Relaxed surfaces of Pr3CsIr2Ru6Si6Sb2 (P-4m2)

Miller indices refer to the conventional cell with roughly a = 4.2 Å, c = 23.0 Å. A slab's termination, or an adsorbate's site, needn't be the most stable one. Unless it was free, the lattice is the bulk crystal's, which may come from another functional.

A (001) slab (2 Cs, 4 Ir, 6 Pr, 12 Ru, 4 Sb and 12 Si atoms), relaxed in r2SCAN:
40
Lattice="5.9237 0 0 0 5.9237 0 0 0 39.3241" pbc="T T F"
Cs 0 0 8.505
Sb 2.962 0 10.688
Sb 0 2.962 10.688
Ru 1.492 1.492 12.218
Ru 4.432 1.492 12.219
Ru 1.492 4.432 12.219
Ru 4.432 4.432 12.218
Si 0 0 13.285
Si 2.962 2.962 13.331
Pr 2.962 0 14.646
Pr 0 2.962 14.646
Si 0 0 15.986
Si 2.962 2.962 15.992
Ru 1.481 1.481 17.164
Ir 4.443 1.48 17.162
Ir 1.48 4.443 17.162
Ru 4.443 4.443 17.164
Si 2.962 0 18.318
Si 0 2.962 18.318
Pr 0 0 19.661
Pr 2.962 2.962 19.663
Si 2.962 0 21.006
Si 0 2.962 21.006
Ir 1.481 1.481 22.163
Ru 4.443 1.481 22.161
Ru 1.481 4.443 22.161
Ir 4.442 4.442 22.163
Si 0 0 23.332
Si 2.962 2.962 23.338
Pr 2.962 0 24.679
Pr 0 2.962 24.679
Si 0 0 25.993
Si 2.962 2.962 26.039
Ru 1.47 1.47 27.105
Ru 4.454 1.47 27.106
Ru 1.47 4.454 27.106
Ru 4.454 4.454 27.105
Sb 2.962 0 28.636
Sb 0 2.962 28.636
Cs 2.962 2.962 30.819

A (101) slab (3 Cs, 6 Ir, 9 Pr, 18 Ru, 6 Sb and 18 Si atoms), relaxed in r2SCAN with the first 24 atoms held:
60
Lattice="4.1887 0 0 0 23.3233 0 0 0 29.6286" pbc="T T F"
Si 0 2.108 12.52
Ru 0 14.121 12.584
Si 0 4.743 13.001
Pr 2.094 16.514 13.021
Ru 2.094 5.817 13.197
Ir 0 18.985 13.472
Si 2.094 20.122 13.68
Cs 0 9.781 13.921
Si 2.094 22.763 14.162
Ru 0 0.575 14.369
Ru 2.094 13.743 14.645
Pr 2.094 3.048 14.821
Si 0 14.819 14.841
Ru 0 5.442 15.258
Si 0 17.454 15.322
Sb 2.094 6.941 15.532
Ru 2.094 18.61 15.533
Pr 0 21.067 15.981
Ir 2.094 0.201 16.43
Sb 2.094 11.869 16.431
Si 0 1.356 16.641
Ru 0 13.369 16.705
Si 0 3.991 17.122
Pr 2.094 15.762 17.142
Sb 2.094 14.201 7.794
Ru 0 15.425 8.549
Pr 2.094 17.547 8.743
Cs 0 11.182 9.338
Si 2.094 20.806 9.495
Ir 0 19.766 9.551
Si 2.094 0.216 10.039
Ru 0 1.282 10.345
Ru 2.094 14.633 10.442
Pr 2.094 3.846 10.633
Si 0 15.67 10.826
Sb 2.094 7.404 10.988
Ru 0 5.966 11.098
Si 0 18.179 11.253
Ru 2.094 19.321 11.461
Pr 0 21.832 11.751
Sb 2.094 12.686 12.225
Ir 2.094 0.964 12.333
Ru 2.094 5.047 17.389
Ir 0 18.298 17.561
Si 2.094 19.426 17.742
Si 2.094 21.933 18.17
Cs 0 8.877 18.346
Ru 0 23.035 18.42
Ru 2.094 13.165 18.699
Si 0 14.21 18.898
Pr 2.094 2.175 18.971
Ru 0 4.409 19.459
Si 0 16.836 19.455
Ru 2.094 17.953 19.528
Sb 2.094 5.846 19.894
Pr 0 20.363 20.217
Ir 2.094 22.637 20.358
Si 0 0.248 20.835
Si 0 2.792 21.212
Ru 2.094 3.817 21.464

A (113) slab (4 Cs, 8 Ir, 12 Pr, 24 Ru, 8 Sb and 24 Si atoms), relaxed in r2SCAN with the first 33 atoms held:
80
Lattice="5.9237 0 0 2.9619 24.6046 0 0 0 27.4444" pbc="T T F"
Si 2.962 0.215 11.81
Ru 1.481 4.266 11.79
Ru 4.443 4.268 11.791
Cs 5.924 8.559 11.865
Ru 4.443 12.85 11.938
Ru 7.405 12.851 11.939
Si 2.962 16.902 11.92
Pr 5.924 1.463 12.293
Si 2.962 2.714 12.777
Sb 2.962 10.894 12.769
Si 5.924 19.074 12.761
Ru 4.443 23.189 12.766
Ir 7.405 23.19 12.767
Pr 2.962 20.326 13.246
Sb 5.924 5.153 13.722
Si 5.924 13.334 13.714
Ru 4.443 17.463 13.725
Ir 7.405 17.462 13.725
Si 5.924 21.578 13.73
Pr 2.962 14.585 14.198
Ru 1.481 3.198 14.553
Ru 4.443 3.196 14.552
Cs 2.962 7.489 14.627
Si 2.962 23.75 14.572
Ru 1.481 11.78 14.7
Ru 4.443 11.781 14.701
Si 5.924 15.832 14.682
Pr 2.962 0.393 15.055
Si 5.924 1.644 15.539
Sb 5.924 9.825 15.531
Si 2.962 18.005 15.523
Ir 4.443 22.121 15.529
Ru 7.405 22.119 15.528
Sb 5.929 6.674 7.887
Cs 2.966 9.474 8.429
Si 5.913 15.481 8.393
Pr 2.947 16.709 8.786
Ru 1.692 5.202 9.102
Ru 4.238 5.207 9.101
Si 5.897 1.234 9.164
Ru 4.289 14.015 9.223
Ru 7.547 14.018 9.22
Si 5.936 17.774 9.331
Pr 2.964 2.435 9.473
Sb 5.923 12.065 9.923
Si 5.925 3.74 10.011
Ir 4.412 24.316 10.124
Ru 7.407 24.286 10.111
Si 2.942 20.224 10.194
Pr 5.907 21.459 10.365
Ir 4.435 18.555 10.943
Ru 7.407 18.555 10.943
Si 2.962 22.634 10.948
Sb 2.963 6.289 11.064
Si 2.957 14.469 11.075
Pr 5.916 15.564 11.48
Pr 5.917 19.291 15.988
Ir 4.442 16.424 16.444
Ru 7.404 16.426 16.449
Si 2.965 20.468 16.408
Si 2.963 12.299 16.491
Sb 2.962 3.935 16.584
Pr 5.93 13.622 17.12
Ru 1.385 1.982 17.345
Ru 4.542 1.984 17.346
Si 2.981 14.789 17.417
Si 5.922 22.609 17.367
Ru 4.635 10.886 17.463
Ru 7.219 10.883 17.466
Pr 2.951 23.863 17.874
Cs 5.928 6.569 18.085
Ir 7.406 20.912 18.147
Si 2.96 0.492 18.157
Si 5.901 17.04 18.247
Ru 4.406 20.947 18.165
Sb 2.968 9.376 18.641
Pr 2.96 18.073 18.832
Ru 4.432 15.475 19.099
Ir 7.406 15.482 19.066
Si 5.891 19.411 19.102

A (112) slab (4 Cs, 8 Ir, 12 Pr, 24 Ru, 8 Sb and 24 Si atoms), relaxed in r2SCAN with the first 36 atoms held:
80
Lattice="5.9237 0 0 0 23.6965 0 0 0 29.1003" pbc="T T F"
Si 0 17.179 12.198
Ru 1.481 23.522 12.306
Ir 4.443 23.524 12.307
Sb 0 6.461 12.49
Ru 1.481 13.157 12.689
Ru 4.443 13.158 12.69
Si 2.962 19.435 12.781
Cs 2.962 8.887 13.116
Pr 0 20.735 13.116
Ru 1.481 4.616 13.543
Ru 4.443 4.615 13.543
Si 2.962 22.034 13.452
Sb 0 11.312 13.742
Ru 1.481 17.947 13.926
Ir 4.443 17.946 13.926
Si 0 0.594 14.034
Pr 2.962 1.889 14.369
Si 2.962 13.845 14.396
Si 0 3.188 14.704
Pr 0 15.143 14.732
Si 2.962 16.439 15.066
Ir 1.481 22.783 15.175
Ru 4.443 22.782 15.174
Sb 2.962 5.721 15.358
Ru 1.481 12.418 15.557
Ru 4.443 12.416 15.557
Si 0 18.695 15.648
Cs 0 8.146 15.984
Pr 2.962 19.994 15.984
Si 0 21.294 16.32
Ru 1.481 3.874 16.411
Ru 4.443 3.876 16.411
Sb 2.962 10.571 16.61
Ir 1.481 17.205 16.793
Ru 4.443 17.207 16.794
Si 2.962 23.55 16.902
Ru 1.464 19.443 8.399
Ir 4.447 19.432 8.425
Si 2.963 15.424 8.847
Pr 5.916 16.789 8.957
Sb 2.974 6.521 9.319
Si 2.94 17.928 9.357
Cs 0.006 9.416 9.601
Ru 1.343 14.074 9.845
Ru 4.583 14.068 9.846
Si 0.01 20.232 10.019
Pr 2.96 21.43 10.115
Ru 1.305 5.189 10.7
Ru 4.637 5.178 10.694
Sb 2.961 12.208 10.743
Si 0.01 22.624 10.7
Ir 1.478 18.678 11.105
Ru 4.438 18.676 11.101
Si 2.948 1.374 11.379
Pr 0.013 2.552 11.466
Si 0 14.686 11.651
Si 2.967 3.895 11.828
Pr 2.964 15.85 11.876
Pr 0.003 1.183 17.224
Si 0.005 13.138 17.272
Si 2.962 2.347 17.449
Pr 2.974 14.48 17.635
Si 5.91 15.659 17.721
Ru 1.476 22.053 18
Ir 4.44 22.051 17.995
Sb 5.923 4.825 18.358
Ru 4.266 11.843 18.4
Ru 1.675 11.855 18.407
Si 2.972 18.105 18.4
Pr 5.922 19.3 18.985
Si 2.972 20.497 19.081
Ru 1.621 2.964 19.254
Ru 4.305 2.959 19.255
Cs 2.968 7.617 19.499
Si 5.902 22.801 19.743
Sb 0.012 10.512 19.782
Pr 2.954 0.244 20.143
Si 0.001 1.609 20.253
Ir 1.485 21.297 20.676
Ru 4.426 21.286 20.701

A (102) slab (3 Cs, 6 Ir, 9 Pr, 18 Ru, 6 Sb and 18 Si atoms), relaxed in r2SCAN with the first 22 atoms held:
60
Lattice="4.1887 0 0 0 24.4257 0 0 0 29.355" pbc="T T F"
Si 0 14.15 12.499
Si 0 3.093 12.921
Si 2.094 22.095 13.171
Ru 2.094 4.118 13.296
Si 0 16.666 13.418
Sb 2.094 10.974 13.569
Ru 0 23.179 13.567
Ru 2.094 17.771 13.821
Ru 0 12.406 14.093
Pr 2.094 1.115 14.429
Cs 0 7.903 14.678
Pr 0 20.116 14.678
Pr 2.094 14.691 14.927
Ru 0 3.401 15.264
Ir 2.094 22.462 15.535
Sb 2.094 4.832 15.786
Ir 0 17.051 15.788
Si 0 23.565 15.937
Ru 2.094 11.687 16.059
Si 2.094 18.137 16.185
Si 0 12.713 16.434
Si 0 1.656 16.856
Ru 2.094 14.981 8.262
Si 0 15.941 8.672
Si 2.094 23.826 9.281
Sb 2.094 12.72 9.476
Si 0 18.349 9.519
Ru 0 0.232 9.782
Ru 0 14.074 10.134
Ru 2.094 19.27 10.052
Pr 2.094 2.644 10.404
Pr 0 21.58 10.537
Cs 0 9.543 10.563
Pr 2.094 16.213 10.986
Ru 0 4.633 11.263
Sb 2.094 6.071 11.414
Ir 2.094 23.932 11.66
Ir 0 18.557 11.931
Si 0 0.612 12.082
Ru 2.094 13.145 12.068
Si 2.094 19.63 12.337
Si 2.094 20.595 17.004
Ru 2.094 2.655 17.296
Si 0 15.194 17.261
Ru 0 21.658 17.422
Ru 2.094 16.305 17.695
Sb 2.094 9.742 17.931
Ru 0 11.179 18.1
Pr 2.094 24.003 18.37
Cs 0 6.232 18.802
Pr 0 18.68 18.858
Pr 2.094 13.208 18.993
Ru 0 1.697 19.228
Ir 2.094 20.975 19.275
Ir 0 15.587 19.542
Sb 2.094 3.045 19.897
Si 0 21.797 19.888
Si 2.094 16.265 20.12
Si 0 24.241 20.684
Ru 2.094 0.78 21.105

A (102) slab (5 Cs, 10 Ir, 15 Pr, 30 Ru, 10 Sb and 30 Si atoms), relaxed in r2SCAN with the first 22 atoms held:
100
Lattice="4.1887 0 0 0 24.4257 0 0 0 37.2243" pbc="T T F"
Si 0 12.713 16.434
Si 0 1.656 16.856
Si 2.094 20.658 17.105
Ru 2.094 2.681 17.23
Si 0 15.23 17.353
Sb 2.094 9.537 17.504
Ru 0 21.743 17.501
Ru 2.094 16.334 17.756
Ru 0 10.97 18.027
Pr 2.094 24.104 18.363
Cs 0 6.466 18.612
Pr 0 18.679 18.612
Pr 2.094 13.255 18.861
Ru 0 1.964 19.198
Ir 2.094 21.026 19.469
Sb 2.094 3.395 19.721
Ir 0 15.614 19.723
Si 0 22.129 19.872
Ru 2.094 10.25 19.994
Si 2.094 16.7 20.119
Si 0 11.276 20.369
Si 0 0.22 20.791
Ru 2.094 15.055 8.24
Si 0 16.01 8.674
Si 2.094 23.805 9.308
Sb 2.094 12.772 9.411
Si 0 18.389 9.546
Ru 0 0.206 9.819
Ru 0 14.12 10.093
Ru 2.094 19.297 10.095
Pr 2.094 2.567 10.359
Cs 0 9.604 10.455
Pr 0 21.574 10.555
Pr 2.094 16.265 10.994
Ru 0 4.483 11.229
Sb 2.094 5.947 11.25
Ir 2.094 23.895 11.695
Ru 2.094 13.194 12.012
Ir 0 18.577 11.97
Si 0 0.558 12.124
Si 2.094 19.638 12.381
Si 0 14.191 12.453
Si 0 2.981 12.973
Ru 2.094 4.078 13.197
Si 2.094 22.054 13.203
Sb 2.094 11.045 13.489
Si 0 16.692 13.453
Ru 0 23.127 13.601
Ru 2.094 17.788 13.87
Ru 0 12.445 14.054
Cs 0 7.798 14.389
Pr 2.094 1.111 14.464
Pr 0 20.126 14.731
Pr 2.094 14.678 14.896
Ru 0 3.412 15.262
Ir 2.094 22.469 15.563
Sb 2.094 4.824 15.717
Ir 0 17.053 15.812
Si 0 23.563 15.948
Ru 2.094 11.68 16.022
Si 2.094 18.141 16.214
Si 2.094 19.214 21.007
Ru 2.094 1.249 21.207
Si 0 13.798 21.275
Ru 0 20.302 21.405
Sb 2.094 8.109 21.511
Ru 2.094 14.889 21.656
Ru 0 9.525 21.964
Pr 2.094 22.678 22.332
Pr 0 17.239 22.499
Cs 0 5.123 22.83
Pr 2.094 11.824 22.766
Ru 0 0.473 23.181
Ir 2.094 19.576 23.346
Ir 0 14.236 23.618
Sb 2.094 1.865 23.746
Si 0 20.656 23.769
Ru 2.094 8.849 24.026
Si 2.094 15.308 24.012
Si 0 9.952 24.257
Si 2.094 17.719 24.826
Si 0 23.148 24.779
Si 0 12.379 25.092
Ru 2.094 24.139 25.229
Ru 0 18.765 25.253
Ru 2.094 13.476 25.527
Sb 2.094 6.98 25.958
Ru 0 8.445 25.998
Pr 2.094 21.071 26.23
Pr 0 15.805 26.703
Cs 0 3.282 26.78
Pr 2.094 10.399 26.898
Ir 2.094 18.076 27.103
Ru 0 23.184 27.146
Ir 0 12.753 27.377
Si 0 18.879 27.732
Sb 2.094 0.102 27.837
Si 2.094 13.444 27.957
Si 0 21.284 28.561
Ru 2.094 22.244 29.003

A (201) slab (5 Cs, 10 Ir, 15 Pr, 30 Ru, 10 Sb and 30 Si atoms), relaxed in r2SCAN with the first 36 atoms held:
100
Lattice="4.1887 0 0 0 46.079 0 0 0 26.5808" pbc="T T F"
Si 2.094 23.995 11.441
Ir 2.094 2.107 11.546
Ru 0 25.145 11.545
Si 0 3.276 11.652
Pr 2.094 27.648 11.774
Si 0 5.944 11.896
Ru 2.094 7.031 11.995
Ru 0 30.072 11.995
Sb 2.094 31.589 12.134
Cs 0 11.044 12.361
Sb 2.094 36.578 12.589
Ru 2.094 15.055 12.728
Ru 0 38.096 12.728
Si 0 16.143 12.827
Pr 2.094 40.519 12.949
Si 0 18.811 13.07
Ru 2.094 19.982 13.177
Ir 0 43.02 13.177
Si 2.094 44.171 13.282
Pr 0 22.468 13.404
Si 2.094 0.766 13.526
Ru 0 1.915 13.631
Ir 2.094 24.956 13.631
Si 0 26.125 13.738
Pr 2.094 4.418 13.86
Si 0 28.793 13.982
Ru 0 6.842 14.081
Ru 2.094 29.88 14.081
Sb 2.094 8.359 14.219
Cs 0 33.893 14.447
Sb 2.094 13.348 14.675
Ru 0 14.866 14.813
Ru 2.094 37.904 14.813
Si 0 38.992 14.913
Pr 2.094 17.289 15.034
Si 0 41.661 15.156
Sb 2.094 37.664 8.023
Cs 0 11.474 8.165
Ru 2.094 15.75 8.579
Ru 0 38.979 8.603
Pr 2.094 41.137 8.631
Si 0 16.812 8.685
Si 0 19.448 8.885
Ru 2.094 20.524 9.148
Si 2.094 44.463 9.051
Pr 0 22.995 9.151
Ir 0 43.434 9.199
Si 2.094 1.164 9.338
Si 0 26.4 9.446
Ru 0 2.257 9.551
Pr 2.094 4.852 9.627
Ir 2.094 25.346 9.589
Sb 2.094 8.442 9.667
Cs 0 34.74 9.825
Ru 0 7.017 9.902
Si 0 29.055 9.872
Ru 2.094 30.124 9.98
Sb 2.094 13.889 10.37
Ru 0 15.396 10.583
Ru 2.094 38.362 10.588
Pr 2.094 17.757 10.817
Si 0 39.458 10.839
Si 0 42.014 11.042
Ir 0 20.268 11.141
Ru 2.094 43.162 11.144
Pr 0 45.699 11.212
Si 2.094 21.416 11.278
Ir 0 19.851 15.228
Ru 2.094 42.8 15.221
Si 2.094 20.996 15.304
Si 2.094 23.527 15.505
Pr 0 45.31 15.603
Ir 2.094 1.752 15.681
Ru 0 24.652 15.653
Si 0 2.911 15.773
Si 0 5.476 15.964
Pr 2.094 27.166 15.981
Ru 2.094 6.569 16.218
Ru 0 29.443 16.245
Sb 2.094 30.919 16.501
Ru 2.094 14.831 16.82
Si 0 15.899 16.923
Cs 0 10.205 16.997
Ru 0 38.047 16.963
Sb 2.094 36.624 17.121
Si 0 18.568 17.247
Ru 2.094 19.684 17.213
Pr 2.094 40.285 17.248
Ir 0 42.728 17.201
Si 2.094 43.712 17.514
Ir 2.094 24.438 17.617
Si 2.094 0.437 17.711
Ru 0 1.544 17.672
Pr 0 22.157 17.688
Si 0 25.415 18.005
Si 0 28.009 18.148
Pr 2.094 3.893 18.173
Ru 0 5.986 18.193
Ru 2.094 29.068 18.281
Sb 2.094 7.286 18.802

A (113) slab (4 Cs, 8 Ir, 12 Pr, 24 Ru, 8 Sb and 24 Si atoms), relaxed in r2SCAN with the first 33 atoms held:
80
Lattice="5.9237 0 0 2.9619 24.6046 0 0 0 27.4444" pbc="T T F"
Sb 2.962 4.084 11.913
Si 2.962 12.264 11.905
Ir 4.443 16.392 11.916
Ru 7.405 16.393 11.916
Si 2.962 20.508 11.921
Pr 5.924 13.515 12.389
Ru 1.481 2.127 12.743
Ru 4.443 2.128 12.744
Cs 5.924 6.419 12.818
Si 5.924 22.681 12.763
Ru 1.481 10.712 12.892
Ru 4.443 10.71 12.891
Si 2.962 14.762 12.873
Pr 2.962 23.928 13.246
Si 2.962 0.574 13.73
Sb 2.962 8.755 13.722
Si 5.924 16.935 13.714
Ru 4.443 21.05 13.719
Ir 7.405 21.051 13.72
Pr 2.962 18.187 14.199
Sb 5.924 3.014 14.675
Si 5.924 11.194 14.667
Ru 4.443 15.324 14.678
Ir 7.405 15.322 14.678
Si 5.924 19.438 14.683
Pr 2.962 12.445 15.151
Ru 1.481 1.059 15.506
Ru 4.443 1.057 15.505
Si 2.962 21.611 15.525
Cs 2.962 5.35 15.58
Si 5.924 13.693 15.635
Ru 1.481 9.641 15.653
Ru 4.443 9.642 15.654
Si 5.884 19.099 8.409
Pr 2.95 20.27 8.739
Sb 5.935 4.504 8.769
Si 5.915 13.4 9.306
Ru 4.411 17.507 9.264
Ir 7.386 17.545 9.286
Si 5.934 21.335 9.275
Cs 2.967 7.349 9.375
Pr 2.943 14.665 9.56
Ru 1.678 3.012 9.977
Ru 4.264 3.022 9.984
Ru 1.578 11.91 10.105
Ru 4.342 11.905 10.103
Si 5.918 15.851 10.084
Si 2.945 23.754 10.214
Pr 2.973 0.321 10.444
Sb 5.923 9.959 10.862
Ir 4.445 22.112 10.943
Ru 7.404 22.111 10.943
Si 5.929 1.609 10.957
Si 2.959 18.018 11.001
Pr 5.906 19.196 11.505
Pr 5.926 22.906 16.012
Sb 5.924 7.618 16.375
Ir 4.435 19.975 16.437
Ru 7.405 19.975 16.441
Si 2.961 24.027 16.357
Si 2.961 15.854 16.497
Pr 5.907 17.098 17.223
Ir 4.411 14.179 17.32
Ru 7.407 14.211 17.333
Si 2.963 10.165 17.435
Si 2.97 18.343 17.391
Sb 2.961 1.776 17.549
Pr 5.924 11.468 17.983
Si 5.898 20.561 18.243
Ru 4.308 24.42 18.219
Ru 7.536 24.422 18.218
Ru 1.275 8.695 18.34
Ru 4.654 8.7 18.341
Si 2.933 12.662 18.286
Pr 2.952 21.627 18.799
Cs 5.925 4.386 19.003
Ir 7.396 18.981 19.048
Ru 4.423 18.975 19.077
Si 5.92 22.96 19.066
Sb 2.965 7.223 19.547

A (100) slab (3 Cs, 6 Ir, 9 Pr, 18 Ru, 6 Sb and 18 Si atoms), relaxed in r2SCAN with the first 20 atoms held:
60
Lattice="4.1887 0 0 0 22.9441 0 0 0 26.8518" pbc="T T F"
Pr 0 0 12.379
Ir 2.094 2.498 12.379
Si 0 3.672 12.379
Si 0 6.351 12.379
Ru 2.094 7.442 12.379
Cs 0 11.472 12.379
Ru 2.094 15.5 12.379
Si 0 16.593 12.379
Si 0 19.272 12.379
Ru 2.094 20.447 12.379
Si 2.094 1.342 14.473
Ru 0 2.497 14.473
Pr 2.094 5.01 14.473
Ru 0 7.444 14.473
Sb 2.094 8.967 14.473
Sb 2.094 13.977 14.473
Ru 0 15.502 14.473
Pr 2.094 17.934 14.473
Ir 0 20.446 14.473
Si 2.094 21.602 14.473
Pr 0 0.091 8.082
Si 0 3.404 8.087
Cs 0 11.477 8.07
Si 0 6.043 8.179
Ru 2.094 7.107 8.162
Ru 2.094 15.82 8.185
Si 0 16.877 8.199
Si 0 19.507 8.155
Ru 2.094 20.608 8.318
Ir 2.094 2.385 8.363
Sb 2.094 8.799 10.115
Sb 2.094 14.121 10.134
Pr 2.094 4.931 10.232
Ru 0 7.287 10.203
Ru 0 15.635 10.217
Pr 2.094 18.005 10.236
Ru 0 2.395 10.336
Ir 0 20.531 10.327
Si 2.094 1.264 10.375
Si 2.094 21.673 10.366
Ir 2.094 2.517 16.53
Si 0 3.682 16.518
Si 0 6.259 16.474
Si 0 16.682 16.479
Si 0 19.244 16.508
Ru 2.094 20.404 16.509
Ru 2.094 7.372 16.618
Ru 2.094 15.567 16.62
Pr 0 22.936 16.693
Cs 0 11.458 17.25
Ru 0 2.492 18.532
Ir 0 20.49 18.47
Ru 0 6.996 18.64
Si 2.094 1.394 18.667
Ru 0 15.972 18.654
Si 2.094 21.493 18.714
Pr 2.094 4.905 18.802
Pr 2.094 18.127 18.82
Sb 2.094 8.352 19.11
Sb 2.094 14.602 19.089

A (201) slab (5 Cs, 10 Ir, 15 Pr, 30 Ru, 10 Sb and 30 Si atoms), relaxed in r2SCAN with the first 41 atoms held:
100
Lattice="4.1887 0 0 0 46.079 0 0 0 28.3001" pbc="T T F"
Cs 0 33.893 12.134
Sb 2.094 13.348 12.361
Ru 0 14.866 12.5
Ru 2.094 37.904 12.5
Si 0 38.992 12.599
Pr 2.094 17.289 12.721
Si 0 41.661 12.843
Ir 0 19.79 12.949
Ru 2.094 42.831 12.95
Si 2.094 20.941 13.055
Pr 0 45.317 13.177
Si 2.094 23.615 13.299
Ir 2.094 1.726 13.404
Ru 0 24.764 13.403
Si 0 2.895 13.51
Pr 2.094 27.267 13.632
Si 0 5.563 13.754
Ru 2.094 6.65 13.853
Ru 0 29.691 13.853
Sb 2.094 31.208 13.992
Cs 0 10.663 14.219
Sb 2.094 36.197 14.447
Ru 2.094 14.674 14.586
Ru 0 37.715 14.586
Si 0 15.763 14.685
Pr 2.094 40.138 14.807
Si 0 18.431 14.928
Ru 2.094 19.601 15.035
Ir 0 42.639 15.035
Si 2.094 43.79 15.14
Pr 0 22.088 15.262
Si 2.094 0.385 15.384
Ru 0 1.534 15.489
Ir 2.094 24.575 15.489
Si 0 25.744 15.596
Pr 2.094 4.037 15.718
Si 0 28.413 15.84
Ru 0 6.461 15.939
Ru 2.094 29.499 15.939
Sb 2.094 7.978 16.077
Cs 0 33.512 16.305
Sb 2.094 14.449 7.772
Ru 0 15.748 8.381
Pr 2.094 17.887 8.392
Si 2.094 21.224 8.823
Ir 0 20.201 8.973
Si 2.094 24.046 9.124
Pr 2.094 27.548 9.314
Ru 0 25.127 9.362
Sb 2.094 31.038 9.363
Cs 0 11.584 9.595
Ru 0 29.628 9.665
Sb 2.094 37.082 9.983
Ru 2.094 15.135 10.36
Ru 0 38.446 10.411
Pr 2.094 40.703 10.528
Si 0 16.227 10.614
Si 0 18.78 10.814
Ru 2.094 19.935 10.917
Si 2.094 44.152 10.897
Pr 0 22.472 10.966
Ir 0 43.1 11.028
Si 2.094 0.753 11.21
Ru 0 1.857 11.42
Ir 2.094 24.971 11.357
Pr 2.094 4.444 11.476
Sb 2.094 8.039 11.52
Si 0 26.13 11.474
Ru 0 6.612 11.748
Ru 2.094 29.812 11.717
Si 0 28.689 11.753
Ru 2.094 37.683 16.597
Sb 2.094 13.094 16.695
Ru 0 14.61 16.749
Si 0 38.735 16.699
Pr 2.094 16.971 16.947
Si 0 41.36 17.048
Ru 2.094 42.484 17.035
Ir 0 19.496 17.086
Si 2.094 20.635 17.152
Ir 2.094 1.379 17.446
Si 2.094 23.158 17.368
Pr 0 45.086 17.418
Ru 0 24.278 17.515
Si 0 2.388 17.785
Si 0 5.075 17.845
Pr 2.094 26.788 17.841
Ru 2.094 6.134 17.927
Ru 0 29.079 18.095
Sb 2.094 30.558 18.351
Cs 0 10.204 18.52
Ru 2.094 14.609 18.788
Si 0 15.664 18.871
Ru 2.094 19.382 19.092
Si 0 18.272 19.153
Ir 2.094 24.071 19.48
Pr 0 21.779 19.555
Si 0 25.053 19.861
Si 0 27.645 19.996
Ru 2.094 28.699 20.131

A (111) slab (4 Cs, 8 Ir, 12 Pr, 24 Ru, 8 Sb and 24 Si atoms), relaxed in r2SCAN with the first 31 atoms held:
80
Lattice="5.9237 0 0 2.9619 23.1345 0 0 0 28.7705" pbc="T T F"
Pr 2.962 17.028 12.275
Ru 1.481 6.433 12.4
Ru 4.443 6.435 12.4
Si 5.924 18.355 12.446
Si 2.962 20.666 12.744
Pr 5.924 21.997 12.916
Si 5.924 0.194 13.088
Si 2.962 2.504 13.386
Ru 4.443 14.426 13.432
Ru 7.405 14.424 13.432
Pr 5.924 3.831 13.557
Si 2.962 5.161 13.729
Sb 5.924 7.756 14.064
Ir 4.443 19.33 14.065
Ru 7.405 19.331 14.065
Cs 2.962 10.24 14.385
Ru 1.481 1.149 14.704
Ir 4.443 1.15 14.705
Sb 5.924 12.724 14.705
Si 2.962 15.319 15.04
Pr 5.924 16.649 15.212
Ru 1.481 6.056 15.338
Ru 4.443 6.054 15.338
Si 2.962 17.976 15.383
Si 5.924 20.286 15.682
Pr 2.962 21.618 15.854
Si 5.924 22.949 16.025
Si 5.924 2.125 16.324
Ru 4.443 14.045 16.369
Ru 7.405 14.047 16.369
Pr 2.962 3.452 16.495
Ir 4.446 20.129 8.418
Ru 7.388 20.137 8.392
Si 2.961 16.205 9.327
Pr 5.912 17.571 9.275
Si 2.94 18.752 9.528
Ru 1.385 6.528 9.567
Ru 4.549 6.534 9.567
Pr 2.96 22.316 9.848
Si 5.934 21.116 9.9
Si 2.971 0.442 10.26
Pr 2.968 4.282 10.53
Ru 4.582 14.988 10.492
Ru 7.265 14.993 10.491
Si 5.909 2.901 10.63
Cs 5.924 10.653 10.715
Si 5.926 5.336 10.929
Sb 2.964 8.04 10.947
Ru 4.44 19.71 11.169
Ir 7.4 19.711 11.173
Sb 2.961 13.26 11.616
Ir 1.491 1.511 11.758
Ru 4.432 1.508 11.758
Si 5.923 15.815 12.213
Si 5.922 4.786 16.691
Ir 7.404 18.949 17.024
Ru 4.444 18.951 17.026
Sb 2.961 7.311 17.083
Cs 5.924 9.771 17.513
Sb 2.963 12.223 17.528
Ir 1.482 0.78 17.602
Ru 4.43 0.788 17.607
Si 5.929 14.933 18
Si 5.909 17.521 18.123
Pr 2.974 16.317 18.163
Ru 1.466 5.618 18.382
Ru 4.452 5.616 18.382
Si 2.971 20.059 18.485
Pr 5.919 21.291 18.918
Si 2.968 22.5 18.86
Ru 4.243 13.7 19.203
Ru 7.62 13.709 19.206
Si 2.933 1.731 19.261
Pr 5.905 2.888 19.483
Si 2.955 4.256 19.453
Sb 5.921 6.597 20.204
Ru 1.439 0.362 20.385
Ir 4.457 0.364 20.354
Sb 5.934 12.514 20.707
Cs 2.968 9.737 20.823
